Relaxed structures: Pnna SnWO4(110) on P42/mnm SnO2(100)

1 cell of SnWO4(110) on 4 of SnO2(100), with [001] along [010]; the film is strained by −0.8% and −4.6% in the plane and +2.4% along its normal. The learned potential PET-MAD placed the film on the substrate, for up to three pairs of terminations. DFT then relaxed up to 6 Å on each side of the interface, with the rest of the substrate held and the rest of the film rigid, and the same atoms of each slab alone.

The interface (136 O, 50 Sn and 18 W atoms), relaxed in r2SCAN+rVV10:
204
Lattice="0 4.7519 0 -12.8193 0 0 0 0 60.48" pbc="T T F"
O -9.615 1.725 7.615
O -6.411 1.725 7.615
O -3.206 1.725 7.615
O -0.001 1.725 7.615
Sn -11.218 2.321 8.649
Sn -8.013 2.321 8.649
Sn -4.808 2.321 8.649
Sn -1.603 2.321 8.649
O -9.614 3.425 9.508
O -6.41 3.425 9.508
O -3.205 3.425 9.508
O 0 3.425 9.508
O -11.218 0.973 10.166
O -8.013 0.973 10.166
O -4.809 0.973 10.166
O -1.604 0.973 10.166
Sn -9.616 0.005 11.051
Sn -6.411 0.005 11.051
Sn -3.206 0.005 11.051
Sn -0.001 0.005 11.051
O -11.218 3.822 11.959
O -8.013 3.822 11.959
O -4.809 3.822 11.959
O -1.604 3.822 11.959
O -9.614 1.451 12.51
O -6.41 1.451 12.51
O -3.205 1.451 12.51
O 0 1.451 12.51
Sn -11.217 2.376 13.423
Sn -8.012 2.376 13.423
Sn -4.807 2.376 13.423
Sn -1.602 2.376 13.423
O -9.614 3.3 14.347
O -6.41 3.3 14.347
O -3.205 3.3 14.347
O 0 3.3 14.347
O -11.217 0.923 14.875
O -8.012 0.923 14.875
O -4.807 0.923 14.875
O -1.602 0.923 14.875
Sn -9.614 0 15.799
Sn -6.41 0 15.799
Sn -3.205 0 15.799
Sn 0 0 15.799
O -11.217 3.828 16.723
O -8.012 3.828 16.723
O -4.807 3.828 16.723
O -1.602 3.828 16.723
O -9.614 1.452 17.251
O -6.41 1.452 17.251
O -3.205 1.452 17.251
O 0 1.452 17.251
Sn -11.217 2.376 18.175
Sn -8.012 2.376 18.175
Sn -4.807 2.376 18.175
Sn -1.602 2.376 18.175
O -9.614 3.3 19.098
O -6.41 3.3 19.098
O -3.205 3.3 19.098
O 0 3.3 19.098
O -11.217 0.923 19.627
O -8.012 0.923 19.627
O -4.807 0.923 19.627
O -1.602 0.923 19.627
Sn -9.614 0 20.551
Sn -6.41 0 20.551
Sn -3.205 0 20.551
Sn 0 0 20.551
O -11.212 3.832 21.469
O -8.011 3.839 21.474
O -4.811 3.831 21.482
O -1.604 3.833 21.47
O -12.811 1.453 21.978
O -9.606 1.46 21.99
O -6.414 1.463 22.009
O -3.214 1.457 21.999
Sn -11.21 2.357 22.899
Sn -8.01 2.395 22.923
Sn -4.821 2.384 22.947
Sn -1.597 2.366 22.897
O -12.799 3.312 23.784
O -9.626 3.315 23.83
O -3.194 3.282 23.846
O -6.435 3.32 23.895
O -4.793 0.886 24.349
O -11.22 1.018 24.447
O -8.08 0.99 24.395
O -1.532 0.979 24.374
Sn -6.468 0.089 25.338
Sn -12.798 4.643 25.294
Sn -9.643 4.678 25.314
Sn -3.127 4.737 25.265
O -4.831 3.871 26.207
O -1.566 3.981 26.286
O -11.22 4.07 26.375
O -8.06 4.17 26.436
O -3.278 1.526 26.659
O -6.161 1.681 26.687
W -4.625 2.324 27.439
O -3.792 3.606 28.493
O -4.964 1.352 28.989
Sn -7.649 0.05 29.2
O -2.388 0.927 29.259
Sn -1.216 2.611 29.501
O -9.435 0.973 29.934
O -10.838 3.33 29.974
W -3.839 0.11 30.068
O -8.079 3.233 30.515
O -5.504 4.118 30.478
O -2.694 3.513 30.854
W -9.79 2.404 30.968
O -3.756 1.132 31.572
O -1.119 1.734 31.583
Sn -6.292 2.564 31.734
Sn -12.566 0.161 32.026
O -11.081 1.666 32.156
O -8.404 1.419 32.426
W -2.597 2.429 32.636
O -9.588 3.741 32.604
O -4.18 3.255 33.029
O -6.87 4.029 33.169
O -1.483 3.623 33.489
W -8.531 0.074 33.59
O -2.608 1.214 33.976
O -0.009 0.831 34.135
Sn -11.34 2.347 34.396
Sn -4.929 4.719 34.41
O -9.899 0.787 34.682
O -7.324 1.206 34.865
W -1.365 0.057 35.191
O -8.37 3.578 35.289
O -3.024 4.028 35.629
O -5.683 3.223 35.767
O -0.329 3.667 36.103
W -7.336 2.433 36.201
O -1.378 1.286 36.529
O -11.626 1.701 36.715
Sn -10.184 0.143 36.984
Sn -3.764 2.52 36.984
O -8.695 1.661 37.257
O -6.096 1.279 37.419
W -0.18 2.418 37.773
O -7.205 3.641 37.879
O -1.846 3.179 38.208
O -4.491 4.06 38.323
O -11.947 3.603 38.659
W -6.148 0.071 38.762
O -0.233 1.214 39.12
O -10.454 0.831 39.279
Sn -8.965 2.347 39.539
Sn -2.554 4.719 39.553
O -7.524 0.787 39.826
O -4.949 1.206 40.009
W -11.809 0.057 40.334
O -5.995 3.578 40.433
O -0.649 4.028 40.772
O -3.308 3.223 40.911
O -10.773 3.667 41.247
W -4.961 2.433 41.345
O -11.822 1.286 41.673
O -9.251 1.701 41.858
Sn -7.808 0.143 42.127
Sn -1.388 2.52 42.128
O -6.32 1.661 42.401
O -3.721 1.279 42.563
W -10.624 2.418 42.917
O -4.829 3.641 43.023
O -12.29 3.179 43.352
O -2.115 4.06 43.467
O -9.572 3.603 43.803
W -3.773 0.071 43.906
O -10.678 1.214 44.263
O -8.078 0.831 44.423
Sn -6.59 2.347 44.683
Sn -0.179 4.719 44.697
O -5.149 0.787 44.97
O -2.574 1.206 45.152
W -9.404 0.082 45.524
O -3.656 3.599 45.619
O -11.087 4.038 45.952
O -0.999 3.253 46.098
W -2.572 2.429 46.473
O -8.344 3.759 46.461
O -9.521 1.429 46.692
O -6.819 1.721 46.886
Sn -5.478 0.154 47.112
Sn -11.574 2.508 47.36
O -1.372 1.096 47.578
O -4.003 1.722 47.566
W -8.111 2.39 48.171
O -2.437 3.489 48.331
O -9.862 3.16 48.613
O -12.486 3.99 48.782
W -1.337 0.09 49.061
O -8.258 0.955 49.132
O -7.031 3.368 49.094
Sn -3.975 2.582 49.613
O -2.686 0.978 49.925
Sn -10.529 4.741 49.876
O -0.091 1.24 50.163
O -1.482 3.685 50.833
W -0.16 2.587 51.39
O -11.373 3.371 51.416
O -0.526 1.947 52.926

The strained slab of Pnna SnWO4(110) alone (72 O, 18 Sn and 18 W atoms), relaxed in r2SCAN+rVV10:
108
Lattice="0 4.7519 0 -12.8193 0 0 0 0 40.32" pbc="T T F"
O -4.552 1.982 6.793
W -4.928 2.608 8.331
O -6.531 3.398 8.295
O -3.594 3.691 8.9
O -5.011 1.235 9.539
O -2.419 1.011 9.793
Sn -7.396 4.737 9.84
Sn -1.121 2.595 10.133
O -9.619 0.947 10.609
O -10.878 3.344 10.597
W -3.768 0.11 10.651
O -5.432 3.995 10.933
O -8.047 3.168 11.105
O -2.655 3.514 11.395
W -9.794 2.4 11.549
O -3.737 1.119 12.138
O -1.1 1.725 12.165
Sn -6.346 2.512 12.365
Sn -12.456 0.177 12.628
O -11.085 1.725 12.832
O -8.384 1.452 13.046
W -2.549 2.435 13.249
O -9.568 3.777 13.232
O -4.119 3.276 13.6
O -6.836 4.046 13.753
O -1.447 3.622 14.085
W -8.509 0.089 14.201
O -2.576 1.228 14.586
O -12.797 0.845 14.745
Sn -11.308 2.361 15.006
Sn -4.897 4.733 15.02
O -9.867 0.801 15.292
O -7.292 1.219 15.475
W -1.333 0.071 15.8
O -8.338 3.592 15.899
O -2.992 4.041 16.239
O -5.651 3.237 16.377
O -0.297 3.681 16.713
W -7.304 2.447 16.811
O -1.346 1.3 17.139
O -11.594 1.715 17.325
Sn -10.152 0.157 17.594
Sn -3.731 2.534 17.594
O -8.663 1.674 17.867
O -6.064 1.293 18.029
W -0.148 2.432 18.383
O -7.172 3.655 18.489
O -1.813 3.193 18.818
O -4.458 4.074 18.933
O -11.915 3.617 19.269
W -6.116 0.084 19.372
O -0.201 1.228 19.73
O -10.421 0.845 19.889
Sn -8.933 2.361 20.149
Sn -2.522 4.733 20.163
O -7.492 0.801 20.436
O -4.917 1.219 20.618
W -11.777 0.071 20.944
O -5.963 3.592 21.043
O -0.617 4.041 21.382
O -3.276 3.237 21.521
O -10.741 3.681 21.857
W -4.928 2.447 21.955
O -11.79 1.3 22.283
O -9.219 1.715 22.468
Sn -7.776 0.157 22.738
Sn -1.356 2.534 22.738
O -6.288 1.674 23.011
O -3.689 1.293 23.173
W -10.592 2.432 23.527
O -4.797 3.655 23.633
O -12.258 3.193 23.962
O -2.083 4.074 24.077
O -9.54 3.617 24.413
W -3.741 0.084 24.516
O -10.645 1.228 24.873
O -8.046 0.845 25.033
Sn -6.558 2.361 25.293
Sn -0.147 4.733 25.307
O -5.117 0.801 25.58
O -2.542 1.219 25.762
W -9.372 0.096 26.134
O -3.624 3.612 26.229
O -11.055 4.052 26.562
O -0.967 3.267 26.708
W -2.54 2.443 27.083
O -8.312 3.772 27.071
O -9.489 1.443 27.302
O -6.787 1.735 27.496
Sn -5.446 0.168 27.722
Sn -11.542 2.522 27.97
O -1.34 1.109 28.188
O -3.971 1.736 28.176
W -8.079 2.404 28.781
O -2.405 3.502 28.941
O -9.83 3.174 29.223
O -12.454 4.004 29.392
W -1.305 0.104 29.671
O -8.226 0.969 29.742
O -6.999 3.382 29.704
Sn -3.943 2.596 30.223
Sn -10.497 0.002 30.486
O -2.654 0.992 30.535
O -0.059 1.254 30.773
O -1.45 3.699 31.443
W -0.128 2.6 32
O -11.341 3.385 32.026
O -0.494 1.961 33.536

The interface (136 O, 50 Sn and 18 W atoms), relaxed in r2SCAN+rVV10:
204
Lattice="0 4.7519 0 -12.8193 0 0 0 0 57.6" pbc="T T F"
O -9.615 1.725 7.207
O -6.411 1.725 7.207
O -3.206 1.725 7.207
O -0.001 1.725 7.207
Sn -11.218 2.321 8.241
Sn -8.013 2.321 8.241
Sn -4.808 2.321 8.241
Sn -1.603 2.321 8.241
O -9.614 3.425 9.101
O -6.41 3.425 9.101
O -3.205 3.425 9.101
O 0 3.425 9.101
O -11.218 0.973 9.758
O -8.013 0.973 9.758
O -4.809 0.973 9.758
O -1.604 0.973 9.758
Sn -9.616 0.005 10.643
Sn -6.411 0.005 10.643
Sn -3.206 0.005 10.643
Sn -0.001 0.005 10.643
O -11.218 3.822 11.551
O -8.013 3.822 11.551
O -4.809 3.822 11.551
O -1.604 3.822 11.551
O -9.614 1.451 12.102
O -6.41 1.451 12.102
O -3.205 1.451 12.102
O 0 1.451 12.102
Sn -11.217 2.376 13.015
Sn -8.012 2.376 13.015
Sn -4.807 2.376 13.015
Sn -1.602 2.376 13.015
O -9.614 3.3 13.939
O -6.41 3.3 13.939
O -3.205 3.3 13.939
O 0 3.3 13.939
O -11.217 0.923 14.467
O -8.012 0.923 14.467
O -4.807 0.923 14.467
O -1.602 0.923 14.467
Sn -9.614 0 15.391
Sn -6.41 0 15.391
Sn -3.205 0 15.391
Sn 0 0 15.391
O -11.217 3.828 16.315
O -8.012 3.828 16.315
O -4.807 3.828 16.315
O -1.602 3.828 16.315
O -9.614 1.452 16.843
O -6.41 1.452 16.843
O -3.205 1.452 16.843
O 0 1.452 16.843
Sn -11.217 2.376 17.767
Sn -8.012 2.376 17.767
Sn -4.807 2.376 17.767
Sn -1.602 2.376 17.767
O -9.614 3.3 18.691
O -6.41 3.3 18.691
O -3.205 3.3 18.691
O 0 3.3 18.691
O -11.217 0.923 19.22
O -8.012 0.923 19.22
O -4.807 0.923 19.22
O -1.602 0.923 19.22
Sn -9.614 0 20.143
Sn -6.41 0 20.143
Sn -3.205 0 20.143
Sn 0 0 20.143
O -8.03 3.815 21.021
O -4.797 3.807 21.03
O -11.221 3.821 21.057
O -1.591 3.811 21.055
O -9.635 1.438 21.613
O -6.403 1.432 21.597
O -3.2 1.42 21.637
O -0.007 1.422 21.654
Sn -11.208 2.392 22.525
Sn -8.027 2.393 22.479
Sn -4.803 2.398 22.522
Sn -1.614 2.376 22.538
O -6.439 3.397 23.255
O -12.805 3.323 23.427
O -9.624 3.362 23.433
O -3.182 3.39 23.371
O -11.239 0.978 24.044
O -7.986 1.052 23.989
O -4.829 1.085 24.083
O -1.635 1.031 24.158
Sn -6.425 4.663 24.804
Sn -9.55 0.065 24.944
Sn -12.799 4.709 24.878
Sn -3.287 4.715 24.968
O -4.884 3.722 25.579
O -1.564 3.75 25.721
O -11.152 3.931 25.948
O -7.963 4.045 25.88
O -9.809 1.645 26.325
O -3.383 0.908 26.959
Sn -1.297 2.282 27.179
W -10.54 2.63 27.619
O -4.536 3.328 28.017
O -12.282 3.151 28.056
O -9.348 3.696 28.335
O -1.945 3.839 28.391
W -3.689 4.714 28.545
O -10.557 1.33 28.894
O -7.981 0.941 29.189
Sn -0.116 0 29.44
O -5.063 0.85 29.433
Sn -6.517 2.442 29.436
O -2.458 1.343 29.751
W -9.317 0.169 30.133
O -3.51 3.783 30.441
O -11.003 4.061 30.475
O -0.783 3.261 30.79
O -8.318 3.659 30.986
W -2.486 2.487 31.14
O -9.377 1.292 31.537
O -6.748 1.772 31.661
Sn -11.742 2.596 31.917
Sn -5.312 0.184 31.971
O -3.845 1.705 32.18
O -1.261 1.377 32.402
W -8.149 2.489 32.724
O -2.354 3.712 32.83
O -9.815 3.25 33.159
O -12.46 4.13 33.274
O -7.097 3.674 33.61
W -1.298 0.141 33.713
O -8.202 1.285 34.07
O -5.603 0.902 34.23
Sn -10.523 0.038 34.504
Sn -4.114 2.418 34.49
O -2.674 0.858 34.777
O -0.099 1.276 34.959
W -6.959 0.128 35.285
O -1.145 3.649 35.384
O -8.618 4.098 35.723
O -11.277 3.294 35.862
O -5.923 3.738 36.198
W -0.11 2.504 36.296
O -6.972 1.357 36.624
O -4.401 1.772 36.809
Sn -2.958 0.213 37.078
Sn -9.357 2.591 37.079
O -1.47 1.731 37.352
O -11.69 1.35 37.514
W -5.774 2.489 37.868
O -12.798 3.712 37.974
O -7.439 3.25 38.303
O -10.084 4.13 38.417
O -4.721 3.674 38.753
W -11.742 0.141 38.857
O -5.827 1.285 39.214
O -3.228 0.902 39.373
Sn -8.148 0.038 39.648
Sn -1.739 2.418 39.634
O -0.299 0.858 39.921
O -10.543 1.276 40.103
W -4.583 0.128 40.429
O -11.589 3.649 40.528
O -6.243 4.098 40.867
O -8.902 3.294 41.006
O -3.548 3.738 41.342
W -10.555 2.504 41.439
O -4.596 1.357 41.767
O -2.026 1.772 41.953
Sn -0.583 0.213 42.222
Sn -6.982 2.591 42.223
O -11.914 1.731 42.496
O -9.315 1.35 42.658
W -3.399 2.489 43.012
O -10.423 3.712 43.118
O -5.064 3.25 43.446
O -7.709 4.13 43.561
O -2.346 3.674 43.897
W -9.367 0.141 44
O -3.484 1.219 44.285
O -0.864 0.908 44.437
Sn -12.316 2.499 44.708
Sn -5.632 0.024 44.887
O -10.759 0.945 45.006
O -8.18 1.355 45.245
W -2.161 0.185 45.623
O -9.344 3.705 45.727
O -3.814 4.112 46.144
O -6.737 3.494 46.367
O -1.068 3.91 46.548
W -8.241 2.534 46.585
O -2.266 1.57 46.759
O -12.447 1.822 46.812
Sn -11.165 0.187 46.998
O -6.966 1.329 47.643
O -9.671 1.682 47.667
Sn -4.079 2.658 47.799
W -0.743 2.363 48.295
O -8.41 3.6 48.482
O -2.307 3.187 48.779
W -7.086 0.077 48.918
O -0.828 0.848 49.069
O -12.153 3.109 49.18
O -5.496 4.134 49.183
Sn -10.108 2.502 49.616
O -7.688 0.851 50.342

The strained slab of Pnna SnWO4(110) alone (72 O, 18 Sn and 18 W atoms), relaxed in r2SCAN+rVV10:
108
Lattice="0 4.7519 0 -12.8193 0 0 0 0 38.4" pbc="T T F"
O -10.319 2.003 7.216
Sn -1.62 2.662 7.651
O -4.696 4.104 8.265
O -3.288 1.698 8.477
W -10.628 2.689 8.746
O -12.334 3.354 8.7
O -1.997 4.159 8.976
O -9.318 3.838 9.159
W -3.759 0.218 9.399
O -10.602 1.357 9.956
O -7.988 1.011 10.129
Sn -0.286 0.115 10.211
Sn -6.543 2.497 10.396
O -5.065 0.905 10.541
W -9.332 0.167 11.009
O -2.364 1.117 10.961
O -3.573 3.557 10.954
O -10.996 3.986 11.246
O -0.866 3.339 11.55
O -8.306 3.613 11.813
W -2.533 2.547 12.016
O -9.39 1.232 12.463
O -6.752 1.8 12.54
Sn -5.299 0.26 12.847
Sn -11.775 2.651 12.76
O -3.903 1.834 13.111
O -1.26 1.476 13.317
W -8.169 2.542 13.58
O -2.374 3.765 13.686
O -9.835 3.303 14.014
O -12.479 4.184 14.129
O -7.116 3.727 14.465
W -1.318 0.195 14.568
O -8.222 1.339 14.926
O -5.623 0.955 15.085
Sn -4.134 2.471 15.346
Sn -10.543 0.091 15.36
O -2.693 0.912 15.633
O -0.118 1.33 15.815
W -6.979 0.181 16.141
O -1.165 3.703 16.239
O -8.638 4.152 16.579
O -11.296 3.347 16.717
O -5.943 3.792 17.053
W -0.13 2.557 17.151
O -6.992 1.41 17.479
O -4.42 1.825 17.665
Sn -2.978 0.267 17.934
Sn -9.377 2.644 17.934
O -1.49 1.785 18.207
O -11.71 1.403 18.369
W -5.794 2.542 18.723
O 0.001 3.765 18.829
O -7.459 3.303 19.158
O -10.104 4.184 19.273
O -4.741 3.727 19.609
W -11.762 0.195 19.712
O -5.847 1.339 20.07
O -3.248 0.955 20.229
Sn -8.168 0.091 20.504
Sn -1.759 2.471 20.489
O -0.318 0.912 20.776
O -10.563 1.33 20.959
W -4.603 0.181 21.284
O -11.609 3.703 21.383
O -6.263 4.152 21.722
O -8.921 3.347 21.861
O -3.568 3.792 22.197
W -10.574 2.557 22.295
O -4.616 1.41 22.623
O -2.045 1.825 22.809
Sn -0.603 0.267 23.078
Sn -7.002 2.644 23.078
O -11.934 1.785 23.351
O -9.335 1.403 23.513
W -3.419 2.542 23.867
O -10.443 3.765 23.973
O -5.084 3.303 24.302
O -7.729 4.184 24.417
O -2.366 3.727 24.753
W -9.387 0.195 24.856
O -3.503 1.273 25.14
O -0.884 0.961 25.293
Sn -12.335 2.553 25.563
Sn -5.652 0.077 25.743
O -10.779 0.999 25.862
O -8.2 1.409 26.1
W -2.181 0.239 26.478
O -9.363 3.758 26.582
O -3.834 4.165 27
O -6.757 3.548 27.223
W -8.261 2.587 27.441
O -1.088 3.963 27.404
O -2.286 1.624 27.614
O -12.467 1.876 27.668
Sn -11.185 0.241 27.853
O -6.986 1.382 28.499
O -9.691 1.736 28.523
Sn -4.099 2.711 28.654
W -0.763 2.416 29.15
O -8.43 3.654 29.337
O -2.326 3.241 29.635
W -7.106 0.131 29.774
O -0.848 0.901 29.924
O -12.172 3.163 30.036
O -5.515 4.188 30.039
Sn -10.128 2.556 30.471
O -7.707 0.904 31.197

The interface (136 O, 50 Sn and 18 W atoms), relaxed in r2SCAN+rVV10:
204
Lattice="0 4.7519 0 -12.8193 0 0 0 0 57.6" pbc="T T F"
O -9.615 1.725 6.6
O -6.411 1.725 6.6
O -3.206 1.725 6.6
O -0.001 1.725 6.6
Sn -11.218 2.321 7.634
Sn -8.013 2.321 7.634
Sn -4.808 2.321 7.634
Sn -1.603 2.321 7.634
O -9.614 3.425 8.493
O -6.41 3.425 8.493
O -3.205 3.425 8.493
O 0 3.425 8.493
O -11.218 0.973 9.151
O -8.013 0.973 9.151
O -4.809 0.973 9.151
O -1.604 0.973 9.151
Sn -9.616 0.005 10.036
Sn -6.411 0.005 10.036
Sn -3.206 0.005 10.036
Sn -0.001 0.005 10.036
O -11.218 3.822 10.944
O -8.013 3.822 10.944
O -4.809 3.822 10.944
O -1.604 3.822 10.944
O -9.614 1.451 11.495
O -6.41 1.451 11.495
O -3.205 1.451 11.495
O 0 1.451 11.495
Sn -11.217 2.376 12.408
Sn -8.012 2.376 12.408
Sn -4.807 2.376 12.408
Sn -1.602 2.376 12.408
O -9.614 3.3 13.332
O -6.41 3.3 13.332
O -3.205 3.3 13.332
O 0 3.3 13.332
O -11.217 0.923 13.861
O -8.012 0.923 13.861
O -4.807 0.923 13.861
O -1.602 0.923 13.861
Sn -9.614 0 14.784
Sn -6.41 0 14.784
Sn -3.205 0 14.784
Sn 0 0 14.784
O -11.217 3.828 15.708
O -8.012 3.828 15.708
O -4.807 3.828 15.708
O -1.602 3.828 15.708
O -9.614 1.452 16.237
O -6.41 1.452 16.237
O -3.205 1.452 16.237
O 0 1.452 16.237
Sn -11.217 2.376 17.16
Sn -8.012 2.376 17.16
Sn -4.807 2.376 17.16
Sn -1.602 2.376 17.16
O -9.614 3.3 18.084
O -6.41 3.3 18.084
O -3.205 3.3 18.084
O 0 3.3 18.084
O -11.217 0.923 18.613
O -8.012 0.923 18.613
O -4.807 0.923 18.613
O -1.602 0.923 18.613
Sn -9.614 0 19.536
Sn -6.41 0 19.536
Sn -3.205 0 19.536
Sn 0 0 19.536
O -4.805 3.824 20.437
O -1.602 3.827 20.443
O -11.214 3.827 20.469
O -8.021 3.827 20.465
O -12.815 1.435 21.008
O -6.421 1.436 21.001
O -3.206 1.444 20.978
O -9.618 1.464 21.001
Sn -11.204 2.372 21.941
Sn -8.033 2.388 21.94
Sn -4.809 2.371 21.874
Sn -1.608 2.378 21.878
O -6.393 3.337 22.758
O -0.012 3.319 22.789
O -3.211 3.351 22.763
O -9.634 3.332 22.912
O -11.23 0.982 23.449
O -8.014 1.002 23.423
O -4.785 1.055 23.434
O -1.645 1.056 23.422
Sn -6.396 4.724 24.207
Sn -0.057 4.728 24.216
Sn -3.211 4.666 24.3
Sn -9.605 4.712 24.473
O -7.87 3.999 25.316
O -4.827 4.071 25.309
O -1.605 4.058 25.297
O -11.405 4.109 25.426
O -9.567 1.295 25.976
O -7.439 2.193 27.431
O -9.931 3.44 27.439
Sn -6.407 3.967 27.64
W -9.243 1.827 27.661
Sn -11.909 4.176 27.657
O -1.704 1.245 27.864
O -10.788 1.039 28.443
O -8.236 0.173 28.7
W -2.137 1.797 29.443
O -3.724 2.636 29.408
O -8.986 2.525 29.657
O -6.416 3.402 29.788
O -0.81 2.846 30.031
W -8.159 3.993 30.286
O -2.246 0.389 30.572
O -12.463 0.149 30.782
Sn -11.01 1.63 31
Sn -4.602 3.941 30.964
O -9.571 0.025 31.21
O -6.998 0.541 31.422
W -0.925 4.073 31.79
O -7.918 2.973 32.042
O -2.548 3.121 32.079
O -5.235 2.407 32.343
O -12.682 2.905 32.678
W -6.915 1.673 32.806
O -1.022 0.519 33.145
O -11.242 0.902 33.304
Sn -3.343 1.766 33.579
Sn -9.753 4.138 33.565
O -8.312 0.946 33.851
O -5.737 0.527 34.034
W -12.597 1.676 34.359
O -6.784 2.907 34.458
O -1.437 2.458 34.798
O -4.096 3.262 34.936
O -11.562 2.818 35.272
W -5.749 4.052 35.37
O -12.61 0.447 35.698
O -10.039 0.032 35.884
Sn -8.597 1.591 36.153
Sn -2.177 3.965 36.153
O -7.109 0.073 36.426
O -4.51 0.454 36.588
W -11.413 4.067 36.942
O -5.618 2.844 37.048
O -0.259 3.306 37.377
O -2.904 2.425 37.492
O -10.36 2.882 37.828
W -4.561 1.663 37.931
O -11.466 0.519 38.288
O -8.867 0.902 38.448
Sn -0.968 1.766 38.722
Sn -7.378 4.138 38.708
O -5.937 0.946 38.995
O -3.362 0.527 39.177
W -10.222 1.676 39.503
O -4.409 2.907 39.602
O -11.881 2.458 39.941
O -1.721 3.262 40.08
O -9.187 2.818 40.416
W -3.374 4.052 40.514
O -10.235 0.447 40.842
O -7.664 0.032 41.028
Sn -6.222 1.591 41.297
Sn -12.621 3.965 41.297
O -4.733 0.073 41.57
O -2.134 0.454 41.732
W -9.038 4.067 42.086
O -3.243 2.844 42.192
O -10.703 3.306 42.521
O -0.529 2.425 42.636
O -7.985 2.882 42.971
W -2.186 1.663 43.075
O -9.091 0.519 43.432
O -6.492 0.902 43.592
Sn -11.412 1.766 43.866
Sn -5.003 4.138 43.852
O -3.562 0.946 44.139
O -0.987 0.527 44.321
W -7.818 1.642 44.684
O -2.114 2.928 44.771
O -9.485 2.446 45.134
O -12.271 3.149 45.286
O -6.737 2.747 45.575
W -1.012 4.045 45.62
O -7.927 0.33 45.929
O -5.304 0.073 46.171
Sn -3.884 1.614 46.533
O -12.432 0.514 46.633
Sn -9.907 3.86 46.692
O -2.261 0.148 46.817
W -6.602 4.04 47.307
O -0.949 2.957 47.441
O -8.172 3.179 47.677
W -12.63 1.67 47.965
O -5.444 2.965 48.178
O -11.048 2.357 48.305
O -6.78 0.542 48.579
O -3.962 1.022 48.744
Sn -2.49 4.293 49.01
O -0.588 0.848 49.33
W -5.256 1.858 49.972
O -6.873 2.699 50.327
Sn -7.678 4.572 50.548
O -4.135 2.746 50.91
O -5.675 0.425 50.976

The strained slab of Pnna SnWO4(110) alone (72 O, 18 Sn and 18 W atoms), relaxed in r2SCAN+rVV10:
108
Lattice="0 4.7519 0 -12.8193 0 0 0 0 38.4" pbc="T T F"
O -9.096 0.447 6.953
O -10.64 2.764 7.066
Sn -7.104 4.59 7.371
O -7.889 2.722 7.611
W -9.502 1.873 7.979
O -1.337 0.864 8.598
Sn -12.26 4.313 8.915
O -10.776 1.02 9.207
O -7.965 0.546 9.34
O -3.693 2.366 9.619
O -9.299 2.969 9.761
W -2.116 1.677 9.966
O -6.558 3.209 10.23
O -0.967 2.966 10.481
W -8.133 4.046 10.625
O -12.494 0.165 11.12
Sn -4.835 3.861 11.242
O -2.326 0.509 11.288
Sn -10.87 1.62 11.419
O -9.436 0.086 11.758
O -6.82 0.333 11.997
O -8 2.753 12.331
W -0.931 4.05 12.299
O -2.484 3.123 12.605
O -5.26 2.442 12.778
O -12.636 2.928 13.145
W -6.925 1.647 13.244
O -0.996 0.515 13.617
O -11.216 0.899 13.776
Sn -9.727 4.135 14.037
Sn -3.317 1.762 14.051
O -8.287 0.942 14.324
O -5.712 0.524 14.506
W -12.572 1.673 14.832
O -6.758 2.903 14.93
O -1.411 2.454 15.27
O -4.07 3.259 15.409
O -11.536 2.814 15.745
W -5.723 4.049 15.842
O -12.585 0.444 16.17
O -10.014 0.029 16.356
Sn -8.571 1.587 16.625
Sn -2.151 3.961 16.625
O -7.083 0.069 16.898
O -4.484 0.45 17.061
W -11.387 4.063 17.415
O -5.592 2.84 17.521
O -0.233 3.303 17.849
O -2.878 2.422 17.964
O -10.334 2.878 18.3
W -4.536 1.659 18.403
O -11.44 0.515 18.761
O -8.841 0.899 18.92
Sn -0.942 1.762 19.195
Sn -7.352 4.135 19.181
O -5.911 0.942 19.467
O -3.336 0.524 19.65
W -10.196 1.673 19.976
O -4.383 2.903 20.074
O -11.856 2.454 20.413
O -1.695 3.259 20.552
O -9.161 2.814 20.888
W -3.348 4.049 20.986
O -10.209 0.444 21.314
O -7.638 0.029 21.5
Sn -6.196 1.587 21.769
Sn -12.595 3.961 21.769
O -4.708 0.069 22.042
O -2.108 0.45 22.204
W -9.012 4.063 22.558
O -3.217 2.84 22.664
O -10.677 3.303 22.993
O -0.503 2.422 23.108
O -7.959 2.878 23.444
W -2.16 1.659 23.547
O -9.065 0.515 23.905
O -6.466 0.899 24.064
Sn -11.386 1.762 24.338
Sn -4.977 4.135 24.324
O -3.536 0.942 24.611
O -0.961 0.524 24.794
W -7.792 1.639 25.156
O -2.088 2.924 25.244
O -9.459 2.442 25.606
O -12.245 3.145 25.759
O -6.712 2.743 26.047
W -0.986 4.042 26.093
O -7.901 0.326 26.401
O -5.279 0.069 26.644
Sn -3.859 1.61 27.005
O -12.406 0.511 27.105
Sn -9.881 3.856 27.164
O -2.235 0.145 27.29
W -6.576 4.037 27.779
O -0.923 2.954 27.913
O -8.147 3.175 28.149
W -12.605 1.666 28.438
O -5.418 2.961 28.651
O -11.022 2.354 28.777
O -6.754 0.538 29.051
O -3.936 1.019 29.216
Sn -2.464 4.29 29.483
O -0.562 0.845 29.802
W -5.23 1.854 30.444
O -6.847 2.695 30.799
Sn -7.652 4.569 31.02
O -5.649 0.421 31.448
O -4.109 2.742 31.382
